Relaxed point defects in Al3SbTe3 (P21)

Each is one defect in a periodic cell, named by the atoms that it adds and removes. Nearby atoms may have rearranged, and its site needn't be the most stable one. Unless it was free, the lattice is the bulk crystal's, which may come from another functional.

One interstitial Sb atom (Al24Sb9Te24, charge -1), loosely relaxed in r2SCAN+rVV10:
57
Lattice="1.6672 7.0049 -11.0369 -1.6672 7.0049 11.0369 11.2802 7.0049 -0.057" pbc="T T T"
Al 12.402 13.857 -9.906
Te 9.99 13.193 -9.43
Te 5.228 9.446 -8.487
Te 6.968 13.005 -6.762
Al 6.816 10.372 -6.636
Al 2.022 6.986 -5.629
Te 2.037 9.643 -5.506
Te 10.772 13.184 -5.501
Al 10.714 10.516 -5.367
Al 6.024 14.128 -4.541
Al 6.024 7.01 -4.256
Te 5.882 9.667 -4.275
Te 3.668 13.089 -3.875
Te 3.629 5.984 -3.781
Al 10.04 13.943 -3.07
Sb 10.004 9.609 -3.025
Sb 10.07 16.609 -3.014
Te 7.557 13.197 -2.548
Al 7.615 10.518 -2.423
Te 7.644 6.176 -2.345
Te 2.929 2.723 -1.62
Te 2.96 9.681 -1.64
Al 2.817 14.187 -1.528
Al 2.799 7.136 -1.438
Sb 0.384 6.041 -1.153
Al 0.517 3.38 -1.147
Al 0.561 10.354 -1.131
Sb 0.458 13.025 -1.136
Te 6.836 9.425 -0.286
Te 6.663 16.658 -0.154
Te 4.502 6.003 0.126
Te 4.781 13.523 0.052
Sb 10.821 9.505 1.105
Al 10.668 13.836 1.118
Sb 10.785 16.507 1.103
Al 8.41 10.594 1.403
Al 8.403 17.649 1.444
Te 8.244 13.148 1.535
Te 4.246 11.026 1.583
Al 3.548 6.718 2.342
Al 3.668 13.579 2.469
Sb 1.101 5.949 3.021
Al 1.125 3.301 3.088
Al 1.007 10.386 3.116
Sb 1.151 13.044 3.081
Sb 3.2 9.028 3.493
Te 7.593 9.499 3.761
Te 7.556 16.477 3.779
Al 5.235 10.634 4.171
Te 5.38 13.269 4.509
Al 0.364 7.035 5.327
Te 9.129 13.163 5.545
Te 0.226 9.684 5.557
Al 9.136 10.5 5.649
Te 4.466 9.767 6.715
Al 8.415 13.944 7.987
Al 6.011 10.485 8.71

One interstitial Sb atom (Al24Sb9Te24, charge -3), loosely relaxed in r2SCAN+rVV10:
57
Lattice="1.6672 7.0049 -11.0369 -1.6672 7.0049 11.0369 11.2802 7.0049 -0.057" pbc="T T T"
Al 12.44 13.832 -9.893
Te 10.029 13.181 -9.389
Te 5.25 9.699 -8.519
Te 7.015 13.021 -6.685
Al 6.877 10.474 -6.587
Al 2.027 6.951 -5.673
Te 1.931 9.633 -5.671
Te 10.753 13.204 -5.473
Al 10.645 10.528 -5.326
Al 5.916 14.215 -4.534
Al 6.074 6.828 -4.389
Te 5.93 9.51 -4.321
Te 3.653 5.893 -3.854
Te 3.609 13.063 -3.776
Sb 9.986 9.579 -3.001
Al 9.98 13.932 -3.03
Sb 10.103 16.603 -2.979
Te 7.505 13.145 -2.529
Te 7.656 6.176 -2.365
Al 7.599 10.491 -2.433
Te 2.885 9.557 -2.019
Te 2.912 2.768 -1.616
Al 2.832 7.05 -1.511
Al 2.841 14.231 -1.471
Al 0.496 3.392 -1.157
Sb 0.381 6.049 -1.149
Al 0.615 10.337 -1.121
Sb 0.484 13.023 -1.132
Te 6.808 9.481 -0.258
Te 6.817 16.619 0.039
Te 4.451 6.069 0.237
Te 4.648 13.444 0.18
Sb 10.827 9.495 1.088
Te 3.748 10.222 1.25
Al 10.736 13.859 1.168
Sb 10.952 16.534 1.191
Al 8.43 10.595 1.42
Te 8.304 13.15 1.532
Al 8.55 17.634 1.599
Al 3.566 7.549 2.144
Al 3.581 14.059 2.425
Al 1.572 10.334 2.928
Al 1.099 3.467 3.005
Sb 1.27 6.101 2.992
Sb 1.234 13.013 3.049
Te 7.451 9.534 3.714
Al 4.92 10.491 3.672
Te 7.543 16.425 3.838
Te 5.281 13.099 4.26
Sb 3.139 8.751 4.414
Al 0.438 7.115 5.333
Te 0.106 9.745 5.425
Te 9.163 13.159 5.544
Al 9.017 10.502 5.629
Te 4.576 9.777 7.054
Al 8.439 13.916 7.983
Al 6.115 10.491 8.93

One interstitial Sb atom (Al24Sb9Te24, charge +2, atomic moments summing to 0.5 μB), loosely relaxed in r2SCAN+rVV10:
57
Lattice="1.6672 7.0049 -11.0369 -1.6672 7.0049 11.0369 11.2802 7.0049 -0.057" pbc="T T T"
Al 12.383 13.9 -9.886
Te 9.977 13.225 -9.412
Te 5.351 9.691 -8.606
Sb 2.833 6.076 -7.966
Al 6.912 10.52 -6.66
Te 7.008 13.184 -6.684
Al 2.067 7.016 -5.622
Te 2.125 9.683 -5.644
Al 10.883 10.529 -5.467
Te 10.832 13.199 -5.507
Al 6.059 6.981 -4.373
Te 5.935 9.649 -4.359
Al 6.047 13.982 -4.371
Te 3.686 5.968 -3.801
Te 3.641 13.037 -3.762
Sb 10.094 9.584 -3.144
Al 10.111 13.954 -3.07
Sb 10.049 16.62 -3.092
Te 7.638 6.157 -2.45
Al 7.701 10.492 -2.531
Te 7.639 13.159 -2.427
Te 2.615 9.45 -2.009
Te 2.95 2.798 -1.536
Al 2.787 14.278 -1.491
Al 2.846 6.925 -1.385
Al 0.489 3.377 -1.185
Sb 0.381 6.022 -1.109
Al 0.391 10.428 -1.082
Sb 0.444 13.08 -1.116
Sb 4.831 10.993 -0.932
Te 6.795 16.608 -0.283
Te 7.061 9.32 -0.243
Te 4.613 6.122 0.272
Te 4.638 13.58 0.288
Sb 10.844 9.55 1.096
Al 10.704 13.891 1.149
Sb 10.824 16.553 1.189
Al 8.417 17.69 1.395
Al 8.502 10.697 1.546
Te 8.265 13.217 1.567
Te 3.657 9.686 2.429
Al 3.614 6.988 2.45
Al 3.56 14.025 2.624
Al 1.204 3.458 2.985
Sb 1.196 6.118 3.048
Al 1.191 10.421 3.095
Te 7.601 16.535 3.736
Te 7.597 9.507 3.806
Al 5.22 10.496 4.398
Te 5.38 13.167 4.361
Al 0.382 7.023 5.388
Te 0.452 9.682 5.522
Te 9.155 13.182 5.505
Al 9.236 10.526 5.623
Te 4.221 9.645 6.682
Al 8.436 13.925 7.945
Al 5.971 10.485 8.539

One interstitial Sb atom (Al24Sb9Te24, charge -2, atomic moments summing to 0.5 μB), loosely relaxed in r2SCAN+rVV10:
57
Lattice="1.6672 7.0049 -11.0369 -1.6672 7.0049 11.0369 11.2802 7.0049 -0.057" pbc="T T T"
Al 12.409 13.843 -9.889
Te 10.001 13.17 -9.421
Te 5.211 9.436 -8.509
Sb 2.809 6.062 -7.913
Te 7.068 12.866 -6.795
Al 6.856 10.285 -6.667
Al 1.994 7.008 -5.606
Te 1.986 9.661 -5.517
Te 10.759 13.191 -5.468
Al 10.74 10.516 -5.351
Al 6.035 6.974 -4.284
Te 5.902 9.625 -4.306
Te 3.625 5.972 -3.8
Te 3.603 13.077 -3.849
Al 9.952 13.955 -3.052
Sb 9.988 9.631 -3.012
Sb 10.063 16.624 -3.01
Te 7.447 13.236 -2.712
Al 7.592 10.586 -2.44
Te 7.648 6.235 -2.317
Te 2.96 9.671 -1.734
Te 2.913 2.763 -1.628
Al 2.779 7.135 -1.478
Al 2.816 14.231 -1.536
Sb 0.357 6.058 -1.168
Al 0.503 3.397 -1.142
Al 0.58 10.358 -1.146
Sb 0.471 13.036 -1.123
Te 6.746 9.571 -0.277
Te 6.793 16.631 -0.075
Te 4.75 13.526 0.028
Te 4.506 6.055 0.091
Sb 10.797 9.495 1.099
Al 10.745 13.865 1.138
Sb 10.951 16.534 1.157
Al 8.404 10.624 1.399
Te 8.311 13.182 1.521
Al 8.529 17.625 1.525
Te 3.925 10.929 1.617
Al 3.631 6.613 2.383
Al 3.636 13.609 2.421
Sb 1.138 5.909 3.039
Al 1.42 10.403 3.002
Al 1.101 3.275 3.083
Te 7.523 9.537 3.737
Te 7.614 16.411 3.806
Sb 3.268 8.708 3.892
Al 5.103 10.577 4.179
Te 5.354 13.219 4.456
Al 0.365 7.053 5.323
Te 0.23 9.702 5.431
Al 9.078 10.513 5.635
Te 9.115 13.173 5.558
Al 4.139 7.264 6.232
Te 4.49 9.864 6.849
Al 8.425 13.965 8.005
Al 6.049 10.549 8.792

One interstitial Al atom (Al25Sb8Te24, charge +3), loosely relaxed in r2SCAN+rVV10:
57
Lattice="1.6672 7.0049 -11.0369 -1.6672 7.0049 11.0369 11.2802 7.0049 -0.057" pbc="T T T"
Al 12.34 13.94 -9.928
Te 9.939 13.246 -9.479
Te 5.298 9.687 -8.633
Sb 2.797 6.139 -7.996
Al 6.88 10.518 -6.681
Te 7.001 13.188 -6.73
Al 2.004 7.046 -5.64
Te 2.083 9.707 -5.573
Te 10.769 13.22 -5.535
Al 10.804 10.557 -5.424
Al 6.021 7.035 -4.384
Te 5.869 9.706 -4.376
Al 6.031 14.043 -4.431
Te 3.635 6.046 -3.807
Te 3.647 13.054 -3.828
Sb 10.027 9.637 -3.066
Al 10.066 13.966 -3.09
Sb 10.048 16.637 -3.099
Al 7.609 10.575 -2.554
Te 7.591 6.196 -2.456
Te 7.568 13.233 -2.445
Te 2.878 9.709 -1.701
Al 2.744 14.21 -1.559
Te 2.971 2.731 -1.542
Al 2.846 7.054 -1.414
Al 0.527 3.406 -1.166
Sb 0.403 6.072 -1.157
Sb 0.379 13.112 -1.162
Al 0.406 10.472 -1.118
Te 6.771 9.51 -0.254
Te 6.712 16.592 -0.274
Te 4.586 6.129 0.217
Al 4.417 10.62 0.181
Te 4.523 13.237 0.231
Sb 10.788 9.593 1.093
Al 10.682 13.897 1.101
Sb 10.777 16.562 1.122
Al 8.363 17.7 1.373
Al 8.429 10.746 1.491
Te 8.23 13.271 1.489
Al 3.582 6.867 2.412
Te 3.592 9.649 2.569
Al 3.547 14.029 2.56
Al 1.147 3.454 3.026
Sb 1.139 6.125 3.035
Al 1.029 10.501 3.072
Te 7.579 16.549 3.737
Te 7.593 9.53 3.77
Te 5.366 13.241 4.337
Al 5.297 10.589 4.446
Al 0.359 7.065 5.375
Te 0.398 9.728 5.523
Te 9.126 13.229 5.48
Al 9.199 10.573 5.614
Te 4.227 9.712 6.673
Al 8.372 13.974 7.916
Al 5.962 10.511 8.588

Te in place of one Al atom (Al23Sb8Te25, charge +3), loosely relaxed in r2SCAN+rVV10:
56
Lattice="1.6672 7.0049 -11.0369 -1.6672 7.0049 11.0369 11.2802 7.0049 -0.057" pbc="T T T"
Al 12.389 14.003 -9.956
Te 10.028 13.197 -9.367
Te 5.336 9.653 -8.684
Sb 2.882 6.145 -8.038
Te 7.026 13.143 -6.756
Al 6.876 10.465 -6.695
Al 2.121 7.045 -5.657
Te 2.155 9.712 -5.573
Al 10.886 10.555 -5.462
Te 10.876 13.22 -5.508
Al 6.078 14.034 -4.465
Te 5.913 9.678 -4.377
Al 6.063 7.016 -4.285
Te 3.659 6.042 -3.753
Te 3.716 13.022 -3.817
Sb 10.11 9.629 -3.125
Al 10.036 13.998 -3.119
Sb 10.077 16.649 -3.144
Al 7.666 10.461 -2.519
Te 7.608 13.153 -2.52
Te 7.718 6.187 -2.389
Te 3.012 2.708 -1.468
Te 3.02 9.797 -1.528
Al 3 14.175 -1.477
Al 2.954 7.248 -1.409
Sb 0.526 6.051 -1.303
Al 0.574 10.421 -1.27
Sb 0.542 13.1 -1.151
Al 0.537 3.325 -1.139
Te 6.721 9.369 -0.414
Te 6.737 16.586 -0.314
Te 4.526 5.995 0.196
Te 4.661 12.814 0.399
Sb 10.649 9.715 1.109
Sb 10.851 16.759 1.089
Te 7.38 13.227 1.199
Te 10.679 13.893 1.169
Al 8.08 10.663 1.326
Al 8.313 17.656 1.406
Al 3.749 7.049 2.355
Te 3.705 9.708 2.424
Al 3.682 13.991 2.563
Al 1.164 3.388 2.99
Al 1.259 10.473 3.088
Sb 1.394 6.098 3.161
Te 7.574 9.525 3.745
Te 7.608 16.501 3.755
Al 5.223 10.514 4.43
Te 5.364 13.18 4.464
Al 0.396 7.08 5.433
Te 9.183 13.197 5.417
Te 0.47 9.73 5.502
Al 9.239 10.524 5.544
Te 4.233 9.683 6.708
Al 8.493 13.964 7.899
Al 6.005 10.52 8.549

Te in place of one Al atom (Al23Sb8Te25, charge +1), relaxed in r2SCAN+rVV10:
56
Lattice="1.6672 7.0049 -11.0369 -1.6672 7.0049 11.0369 11.2802 7.0049 -0.057" pbc="T T T"
Al 12.382 13.971 -9.928
Te 9.956 13.235 -9.555
Te 5.35 9.674 -8.648
Sb 2.865 6.133 -8.005
Al 6.887 10.503 -6.678
Te 7.085 13.174 -6.703
Al 2.07 7.024 -5.646
Te 10.814 13.205 -5.615
Te 2.126 9.691 -5.548
Al 10.877 10.545 -5.463
Al 6.051 7.001 -4.412
Te 5.921 9.681 -4.372
Al 6.048 14.013 -4.417
Te 3.671 6.039 -3.783
Te 3.681 13.028 -3.745
Al 10.044 13.965 -3.188
Sb 10.083 9.616 -3.127
Sb 10.074 16.628 -3.138
Te 7.61 6.18 -2.454
Al 7.663 10.484 -2.495
Te 7.611 13.174 -2.469
Te 2.991 2.687 -1.502
Te 3.015 9.761 -1.498
Sb 0.539 6.035 -1.433
Al 2.922 7.215 -1.429
Al 2.862 14.147 -1.39
Al 0.55 3.363 -1.184
Al 0.564 10.399 -1.24
Sb 0.419 13.078 -1.156
Te 6.78 9.457 -0.341
Te 6.778 16.521 -0.317
Te 4.478 5.989 0.229
Te 4.521 13.006 0.252
Sb 10.784 9.678 1.12
Sb 10.838 16.738 1.105
Te 10.637 13.824 1.165
Al 8.288 10.672 1.365
Al 8.332 17.688 1.369
Te 7.84 13.212 1.49
Al 3.744 7.043 2.415
Te 3.711 9.712 2.39
Al 3.632 13.991 2.428
Al 1.22 3.44 3.047
Al 1.252 10.454 3.079
Sb 1.433 6.106 3.273
Te 7.6 9.529 3.744
Te 7.604 16.536 3.728
Te 5.354 13.182 4.322
Al 5.235 10.519 4.383
Al 0.41 7.066 5.493
Te 0.467 9.729 5.509
Te 9.177 13.212 5.478
Al 9.227 10.542 5.568
Te 4.248 9.68 6.678
Al 8.405 13.95 7.935
Al 5.997 10.51 8.55

Te in place of one Al atom (Al23Sb8Te25, charge +2, atomic moments summing to 0.5 μB), relaxed in r2SCAN+rVV10:
56
Lattice="1.6672 7.0049 -11.0369 -1.6672 7.0049 11.0369 11.2802 7.0049 -0.057" pbc="T T T"
Al 12.382 13.987 -9.943
Te 9.989 13.218 -9.457
Te 5.345 9.666 -8.66
Sb 2.874 6.137 -8.027
Al 6.885 10.486 -6.683
Te 7.066 13.161 -6.734
Al 2.097 7.034 -5.657
Te 2.141 9.699 -5.556
Te 10.849 13.211 -5.55
Al 10.884 10.548 -5.461
Al 6.057 14.018 -4.452
Te 5.914 9.677 -4.375
Al 6.056 7.008 -4.346
Te 3.661 6.04 -3.768
Te 3.694 13.031 -3.774
Sb 10.098 9.62 -3.126
Al 10.033 13.983 -3.148
Sb 10.074 16.638 -3.142
Al 7.665 10.468 -2.51
Te 7.602 13.158 -2.509
Te 7.667 6.182 -2.424
Te 2.997 2.696 -1.479
Te 3.011 9.773 -1.502
Al 2.925 7.227 -1.414
Al 2.942 14.154 -1.41
Sb 0.512 6.035 -1.345
Al 0.564 10.414 -1.254
Al 0.538 3.33 -1.151
Sb 0.48 13.093 -1.155
Te 6.763 9.411 -0.375
Te 6.755 16.562 -0.32
Te 4.493 5.986 0.209
Te 4.595 12.923 0.325
Sb 10.718 9.696 1.128
Sb 10.835 16.74 1.095
Te 10.644 13.851 1.179
Al 8.193 10.685 1.339
Te 7.65 13.24 1.27
Al 8.316 17.674 1.391
Al 3.752 7.045 2.385
Te 3.71 9.711 2.404
Al 3.661 13.995 2.496
Al 1.198 3.42 3.027
Al 1.255 10.46 3.078
Sb 1.421 6.103 3.224
Te 7.586 9.538 3.738
Te 7.608 16.516 3.745
Al 5.227 10.52 4.406
Te 5.361 13.185 4.394
Te 9.181 13.203 5.443
Al 0.404 7.072 5.465
Te 0.47 9.729 5.503
Al 9.233 10.531 5.554
Te 4.239 9.678 6.689
Al 8.452 13.955 7.912
Al 5.999 10.514 8.543

Sb in place of one Al atom (Al23Sb9Te24, charge +2), loosely relaxed in r2SCAN+rVV10:
56
Lattice="1.6672 7.0049 -11.0369 -1.6672 7.0049 11.0369 11.2802 7.0049 -0.057" pbc="T T T"
Al 12.398 13.937 -9.934
Te 9.987 13.236 -9.456
Te 5.337 9.665 -8.655
Sb 2.882 6.13 -8.006
Te 6.994 13.176 -6.783
Al 6.878 10.498 -6.687
Al 2.108 7.036 -5.646
Te 2.139 9.704 -5.548
Al 10.878 10.55 -5.451
Te 10.863 13.215 -5.524
Al 6.048 14.037 -4.486
Te 5.919 9.68 -4.374
Al 6.076 7.016 -4.336
Te 3.678 6.034 -3.772
Te 3.705 13.035 -3.781
Sb 10.097 9.622 -3.111
Al 10.035 13.979 -3.124
Sb 10.066 16.637 -3.128
Te 7.588 13.163 -2.558
Al 7.662 10.475 -2.506
Te 7.672 6.192 -2.401
Te 3.006 2.693 -1.494
Te 2.993 9.749 -1.533
Al 2.898 7.205 -1.42
Al 2.989 14.148 -1.389
Sb 0.462 6.031 -1.257
Al 0.558 10.408 -1.238
Al 0.549 3.319 -1.144
Sb 0.525 13.081 -1.146
Te 6.746 9.45 -0.359
Te 6.738 16.581 -0.305
Te 4.481 5.988 0.204
Te 4.633 12.935 0.36
Sb 10.749 9.635 1.122
Te 7.864 13.253 1.15
Sb 10.821 16.728 1.103
Sb 10.642 13.897 1.163
Al 8.263 10.651 1.327
Al 8.323 17.697 1.388
Al 3.662 7.042 2.348
Te 3.687 9.708 2.396
Al 3.665 13.997 2.51
Al 1.185 3.394 3.029
Al 1.238 10.461 3.079
Sb 1.301 6.09 3.167
Te 7.59 9.55 3.729
Te 7.6 16.534 3.743
Al 5.221 10.521 4.389
Te 5.373 13.188 4.398
Al 0.387 7.063 5.469
Te 0.458 9.72 5.503
Te 9.169 13.202 5.468
Al 9.225 10.528 5.567
Te 4.245 9.692 6.679
Al 8.472 13.957 7.944
Al 5.994 10.519 8.556

Sb in place of one Al atom (Al23Sb9Te24, charge +1, atomic moments summing to 0.5 μB), loosely relaxed in r2SCAN+rVV10:
56
Lattice="1.6672 7.0049 -11.0369 -1.6672 7.0049 11.0369 11.2802 7.0049 -0.057" pbc="T T T"
Al 12.395 13.958 -9.932
Te 9.978 13.239 -9.505
Te 5.346 9.671 -8.645
Sb 2.872 6.133 -7.999
Al 6.897 10.501 -6.685
Te 7.069 13.172 -6.732
Al 2.086 7.029 -5.642
Te 10.839 13.208 -5.56
Te 2.132 9.695 -5.549
Al 10.882 10.545 -5.458
Al 6.054 7.009 -4.381
Te 5.927 9.684 -4.378
Al 6.056 14.018 -4.449
Te 3.669 6.041 -3.769
Te 3.695 13.038 -3.763
Sb 10.093 9.622 -3.12
Al 10.051 13.97 -3.142
Sb 10.076 16.633 -3.13
Al 7.665 10.484 -2.498
Te 7.603 13.174 -2.501
Te 7.638 6.181 -2.445
Te 2.994 2.701 -1.506
Te 2.993 9.754 -1.529
Al 2.899 7.21 -1.411
Al 2.897 14.159 -1.399
Sb 0.492 6.042 -1.307
Al 0.548 3.353 -1.162
Al 0.554 10.413 -1.222
Sb 0.454 13.087 -1.164
Te 6.765 9.437 -0.36
Te 6.767 16.564 -0.305
Te 4.488 6.002 0.222
Te 4.513 12.971 0.289
Sb 10.77 9.66 1.126
Sb 10.837 16.694 1.1
Sb 10.623 13.831 1.176
Al 8.269 10.656 1.341
Te 7.818 13.207 1.31
Al 8.364 17.697 1.372
Al 3.714 7.032 2.403
Te 3.701 9.704 2.402
Al 3.641 13.996 2.467
Al 1.207 3.432 3.042
Al 1.236 10.459 3.06
Sb 1.378 6.103 3.21
Te 7.596 9.538 3.742
Te 7.614 16.535 3.729
Al 5.231 10.525 4.384
Te 5.364 13.19 4.357
Al 0.417 7.059 5.466
Te 0.466 9.722 5.495
Te 9.183 13.208 5.465
Al 9.227 10.536 5.57
Te 4.251 9.682 6.676
Al 8.431 13.957 7.927
Al 5.998 10.509 8.55

Al in place of one Te atom (Al25Sb8Te23, charge +1), relaxed in r2SCAN+rVV10:
56
Lattice="1.6672 7.0049 -11.0369 -1.6672 7.0049 11.0369 11.2802 7.0049 -0.057" pbc="T T T"
Al 12.458 13.947 -9.955
Te 10.06 13.239 -9.443
Te 5.272 9.673 -8.748
Sb 2.9 6.137 -8.016
Al 6.884 10.489 -6.822
Te 7.05 13.165 -6.762
Al 2.08 7.033 -5.673
Te 2.125 9.699 -5.584
Te 10.851 13.179 -5.495
Al 10.792 10.51 -5.391
Te 5.85 9.649 -4.571
Al 6.066 7.009 -4.492
Al 6.128 13.987 -4.41
Te 3.701 6.016 -3.823
Te 3.727 13.055 -3.83
Sb 9.919 9.616 -3.047
Al 10.144 13.904 -3.039
Sb 10.177 16.59 -2.997
Te 7.689 6.168 -2.578
Te 7.65 13.053 -2.488
Al 7.355 10.282 -2.45
Te 2.875 2.721 -1.567
Te 3.123 9.815 -1.607
Al 2.946 7.253 -1.524
Al 2.89 14.169 -1.461
Sb 0.476 13.081 -1.182
Al 0.438 3.379 -1.141
Sb 0.558 6.065 -1.123
Al 0.64 10.431 -1.082
Te 6.733 16.633 -0.254
Al 6.237 9.392 -0.192
Te 5 6.792 0.134
Te 4.581 13.068 0.177
Sb 10.625 9.594 1.106
Al 10.705 13.849 1.103
Sb 10.861 16.533 1.126
Te 8.27 13.082 1.444
Al 8.449 17.688 1.35
Al 8.059 10.481 1.476
Al 3.704 7.104 2.429
Al 3.665 13.976 2.378
Te 3.638 9.758 2.544
Al 1.116 3.424 2.973
Sb 1.282 6.107 2.95
Al 1.112 10.479 3.097
Te 7.619 16.53 3.699
Te 7.573 9.483 3.952
Te 5.411 13.189 4.276
Al 5.235 10.539 4.493
Al 0.493 7.027 5.325
Te 9.247 13.194 5.446
Te 0.4 9.69 5.53
Al 9.24 10.54 5.689
Te 4.28 9.649 6.77
Al 8.5 13.971 7.888
Al 6.063 10.473 8.615

Al in place of one Te atom (Al25Sb8Te23, charge +3), relaxed in r2SCAN+rVV10:
56
Lattice="1.6672 7.0049 -11.0369 -1.6672 7.0049 11.0369 11.2802 7.0049 -0.057" pbc="T T T"
Al 12.451 13.989 -9.964
Te 5.343 9.718 -8.623
Sb 2.833 6.154 -8.003
Al 6.894 10.53 -6.66
Te 7.002 13.199 -6.706
Al 2.039 7.066 -5.66
Te 2.131 9.729 -5.559
Te 10.805 13.216 -5.538
Al 10.85 10.559 -5.442
Al 5.941 7.027 -4.53
Te 5.889 9.658 -4.356
Al 6.045 13.922 -4.345
Te 3.63 5.994 -3.831
Te 3.629 13.049 -3.799
Sb 10.051 9.611 -3.086
Al 10.021 13.879 -3.075
Sb 10.087 16.57 -3.043
Te 7.588 12.911 -2.428
Al 7.554 10.068 -2.285
Al 2.827 7.27 -1.57
Te 3.014 9.8 -1.599
Te 2.967 2.775 -1.524
Al 2.865 14.223 -1.436
Al 0.542 3.465 -1.213
Sb 0.456 6.122 -1.162
Sb 0.453 13.087 -1.169
Al 0.57 10.422 -1.145
Al 6.903 7.83 -0.576
Te 6.683 16.599 -0.262
Te 4.696 6.318 0.102
Te 4.524 13.085 0.191
Sb 10.876 9.636 1.085
Al 10.705 14.001 1.074
Sb 10.795 16.678 1.116
Al 8.344 17.756 1.298
Te 8.245 6.443 1.422
Te 8.219 13.287 1.433
Al 8.781 10.928 1.944
Al 3.67 7.108 2.437
Te 3.675 9.769 2.376
Al 3.591 14.022 2.359
Sb 1.231 6.174 2.948
Al 1.235 3.496 3.047
Al 1.167 10.491 3.057
Te 7.611 16.636 3.69
Te 7.576 9.539 3.817
Te 5.329 13.207 4.263
Al 5.167 10.549 4.405
Al 0.45 7.059 5.333
Te 9.198 13.203 5.441
Te 0.432 9.719 5.498
Al 9.235 10.542 5.686
Te 4.244 9.608 6.694
Al 8.543 13.978 7.883
Te 5.995 13.131 8.354
Al 5.979 10.382 8.578

Al in place of one Te atom (Al25Sb8Te23, charge -1), relaxed in r2SCAN+rVV10:
56
Lattice="1.6672 7.0049 -11.0369 -1.6672 7.0049 11.0369 11.2802 7.0049 -0.057" pbc="T T T"
Al 12.435 13.951 -9.87
Te 10.002 13.201 -9.577
Te 5.355 9.703 -8.656
Sb 2.843 6.122 -7.922
Al 3.006 10.401 -7.484
Al 6.981 10.482 -6.763
Te 7.028 13.174 -6.807
Al 2.053 7.102 -5.561
Te 10.801 13.139 -5.503
Al 10.864 10.517 -5.361
Al 2.081 9.595 -5.2
Al 6.056 13.992 -4.492
Al 6.055 6.983 -4.447
Te 6.029 9.665 -4.426
Te 3.653 13.092 -3.859
Te 3.74 5.875 -3.845
Al 10.027 13.961 -3.1
Sb 9.915 16.639 -3.112
Sb 10.102 9.63 -2.98
Te 7.574 6.185 -2.463
Te 7.543 13.187 -2.48
Te 2.757 9.676 -2.434
Al 7.673 10.502 -2.444
Te 2.955 2.71 -1.61
Al 2.824 7.127 -1.649
Al 2.853 14.171 -1.451
Al 0.464 10.444 -1.313
Sb 0.428 6.063 -1.207
Sb 0.435 13.105 -1.147
Al 0.563 3.387 -0.987
Te 6.825 9.555 -0.243
Te 6.709 16.594 -0.2
Te 4.455 6.268 0.154
Te 4.423 12.98 0.225
Sb 10.964 16.552 1.024
Al 10.786 13.881 1.094
Al 8.519 17.659 1.322
Sb 10.976 9.614 1.389
Al 8.509 10.657 1.418
Te 8.339 13.223 1.431
Al 3.549 7.028 2.418
Te 3.673 9.703 2.42
Al 3.569 14.013 2.407
Al 1.206 10.486 3.022
Sb 1.189 6.066 3.056
Te 7.703 16.529 3.723
Te 7.65 9.583 3.782
Te 5.356 13.198 4.267
Al 5.28 10.53 4.35
Al 0.325 7.048 5.34
Te 0.43 9.699 5.445
Te 9.089 13.238 5.547
Al 9.335 10.541 5.661
Te 4.245 9.659 6.624
Al 8.388 13.975 7.983
Al 5.88 10.496 8.618

Al in place of one Te atom (Al25Sb8Te23, charge -3), loosely relaxed in r2SCAN+rVV10:
56
Lattice="1.6672 7.0049 -11.0369 -1.6672 7.0049 11.0369 11.2802 7.0049 -0.057" pbc="T T T"
Al 12.393 13.921 -9.881
Te 9.966 13.233 -9.505
Te 5.096 9.735 -8.746
Sb 2.888 6.128 -7.969
Te 6.994 13.176 -6.765
Al 6.659 10.445 -6.717
Al 2.369 6.993 -5.505
Te 11.03 13.257 -5.504
Al 10.808 10.567 -5.437
Te 3.099 9.526 -5.097
Al 5.828 9.579 -4.498
Al 6.032 7.069 -4.358
Al 6.113 14.023 -4.441
Te 3.7 13.103 -3.804
Te 3.763 5.813 -3.63
Sb 10.355 16.705 -3.481
Sb 9.839 9.708 -3.101
Al 10.162 14.063 -3.125
Al 7.265 10.542 -2.602
Te 7.687 13.248 -2.506
Te 2.752 2.658 -1.765
Al 2.87 7.081 -1.376
Al 2.822 14.14 -1.411
Te 3.014 9.653 -1.307
Al 0.534 10.369 -1.281
Al 0.367 3.39 -1.153
Sb 0.406 6.073 -1.139
Sb 0.415 13.059 -1.133
Te 6.919 16.552 -0.446
Te 6.746 9.559 -0.292
Te 4.523 13.119 0.228
Te 4.493 5.985 0.3
Sb 10.792 16.566 1.017
Sb 10.814 9.58 1.204
Al 10.71 13.886 1.152
Al 8.402 17.689 1.349
Al 8.366 10.621 1.371
Te 8.295 13.188 1.586
Te 3.593 9.642 2.416
Al 3.604 14.101 2.407
Al 3.56 6.96 2.462
Al 1.133 10.471 2.944
Sb 1.145 6.068 3.109
Al 0.783 3.414 3.491
Te 7.521 9.545 3.702
Te 7.532 16.645 3.703
Al 5.184 10.512 4.311
Te 5.258 13.145 4.319
Al 9.671 10.631 4.998
Al 0.369 7.099 5.399
Te 0.4 9.752 5.394
Te 9.168 13.301 5.566
Te 4.352 9.677 6.677
Al 8.41 14.045 7.984
Al 6.275 10.462 8.417
Te 6.016 13.096 8.539
